Relaxed structures from a DFT study of these cases:
- the reaction Ti(HCOO)3* + HCOOH(g) → Ti(HCOO)4* + H* (on O) at a top Ti atom (originally bonded to 5 O) on bare rutile TiO2(110)
- the reaction Ti(HCOO)4* + 4 H* (on O) → Ti vacancy holding 4 H + Ti(HCOO)4(g) at a top Ti atom (originally bonded to 5 O) on bare rutile TiO2(110)
- the reaction Ti* + 4 HCOOH(g) → Ti vacancy holding 4 H + Ti(HCOO)4(g) at a top Ti atom (originally bonded to 5 O) on bare rutile TiO2(110)
- the etch reaction TiO2(s) + 4 HCOOH(g) → Ti(HCOO)4(g) + 2 H2O(g) of bulk TiO2 (P42/mnm)
- a top Ti atom (originally bonded to 5 O) carrying 3 HCOO (the surface has 3 H on its O atoms) on bare rutile TiO2(110)
- a top Ti atom (originally bonded to 5 O) carrying 4 HCOO (the surface has 4 H on its O atoms) on bare rutile TiO2(110)

They can include metastable forms and reference structures, such as a clean host or a free molecule. Learned potentials proposed many of the starting structures, and made any amorphous part.

A slab (C4H20O86Ti36), relaxed in r2SCAN+rVV10 with the first 54 atoms held:
146
Lattice="10.9719 0 0 3.3121 10.4601 0 0 0 30" pbc="T T F"
H 0.693 0.504 6
H 3.074 2.247 6
H 5.455 3.991 6
H 7.835 5.734 6
H 10.216 7.477 6
H 12.597 9.221 6
H 6.201 1.511 6.433
O 2.484 1.582 6.391
O 4.865 3.325 6.391
H 8.581 3.255 6.433
H 10.962 4.998 6.433
O 7.245 5.068 6.391
H 2.371 6.741 6.433
O 9.626 6.812 6.391
H 4.751 8.485 6.433
O 12.007 8.555 6.391
H 7.132 10.228 6.433
O 3.415 10.299 6.391
O 6.676 0.872 7.001
O 9.057 2.615 7.001
O 11.438 4.358 7.001
O 2.846 6.102 7.001
O 5.227 7.845 7.001
O 7.608 9.588 7.001
Ti 0 0 8.27
Ti 5.486 0 8.27
O 9.032 0.152 8.27
O 4.321 1.591 8.27
Ti 2.381 1.743 8.27
Ti 7.867 1.743 8.27
O 11.413 1.895 8.27
O 6.701 3.335 8.27
Ti 4.761 3.487 8.27
Ti 10.247 3.487 8.27
O 2.821 3.639 8.27
O 9.082 5.078 8.27
Ti 1.656 5.23 8.27
Ti 7.142 5.23 8.27
O 5.202 5.382 8.27
O 11.463 6.821 8.27
Ti 4.037 6.973 8.27
Ti 9.523 6.973 8.27
O 7.583 7.125 8.27
O 2.871 8.565 8.27
Ti 6.417 8.717 8.27
Ti 11.903 8.717 8.27
O 9.963 8.869 8.27
O 5.252 10.308 8.27
O 6.676 0.872 9.538
O 9.057 2.615 9.538
O 11.438 4.358 9.538
O 2.846 6.102 9.538
O 5.227 7.845 9.538
O 7.608 9.588 9.538
O 2.411 1.737 10.276
O 4.785 3.488 10.295
O 7.141 5.217 10.299
O 9.536 6.971 10.296
O 11.929 8.723 10.301
O 3.311 10.449 10.289
O 8.627 0.712 11.54
Ti 1.294 0.864 11.536
Ti 6.645 0.92 11.507
O 4.752 1.01 11.546
O 11.007 2.459 11.535
Ti 9.118 2.572 11.539
O 7.123 2.755 11.53
Ti 5.897 4.305 11.51
O 9.506 4.511 11.518
Ti 8.333 6.029 11.473
O 11.88 6.261 11.54
O 7.19 7.688 11.531
Ti 10.755 7.868 11.468
O 3.315 8.005 11.541
O 9.557 9.427 11.531
Ti 7.628 9.54 11.536
Ti 13.154 9.627 11.52
O 5.694 9.721 11.538
Ti 3.504 2.607 11.624
O 2.42 4.22 11.564
O 4.797 5.944 11.555
Ti 5.23 7.8 11.571
Ti 11.45 4.364 11.653
Ti 2.832 6.124 11.697
O 2.377 1.732 12.774
O 4.779 3.476 12.847
O 9.526 6.975 12.81
O 3.358 10.424 12.831
O 7.175 5.242 12.868
O 11.905 8.693 12.869
O 6.699 0.845 13.495
O 9.066 2.671 13.459
O 11.436 4.406 13.523
O 2.832 6.179 13.548
O 5.247 7.796 13.521
O 7.616 9.571 13.547
H 1.25 2.131 14.143
H 3.438 1.275 14.636
Ti 9.523 6.962 14.591
Ti 8.867 10.41 14.573
Ti 8.048 1.844 14.717
O 11.419 1.942 14.673
Ti 7.132 5.128 14.728
Ti 11.945 8.771 14.742
Ti 3.501 10.429 14.714
O 8.995 0.149 14.789
O 6.758 3.307 14.804
Ti 4.594 3.507 14.773
O 2.88 3.784 14.801
Ti 6.283 8.553 14.833
O 4.353 1.515 14.864
O 9.109 5.111 14.895
O 5.238 5.343 14.903
O 2.861 8.604 14.942
O 9.917 8.865 14.9
Ti 10.329 3.583 14.95
Ti 12.636 5.262 15.005
Ti 3.998 6.922 15.036
O 11.397 6.871 14.968
O 7.641 7.107 14.987
O 5.226 10.173 14.964
O 9.174 2.515 16.014
O 6.652 0.927 16.106
O 11.473 4.342 16.103
O 2.829 6.13 16.134
O 5.257 7.781 16.087
O 7.656 9.59 16.224
H 10.143 1.266 16.684
O 10.778 0.506 16.803
O 4.719 3.385 16.83
O 11.773 8.957 16.924
O 7.319 4.797 16.977
H 0.622 0.91 17.123
C 7.924 9.292 17.422
C 7.809 3.973 17.734
Ti 6.554 1.121 17.792
C 4.261 2.851 17.845
H 7.345 8.476 17.872
C 11.97 9.498 18.003
O 7.267 2.848 18.103
O 8.794 9.855 18.123
H 8.775 4.166 18.223
H 3.347 3.254 18.307
O 4.787 1.848 18.432
O 8.038 0.08 18.464
H 12.722 9.095 18.695
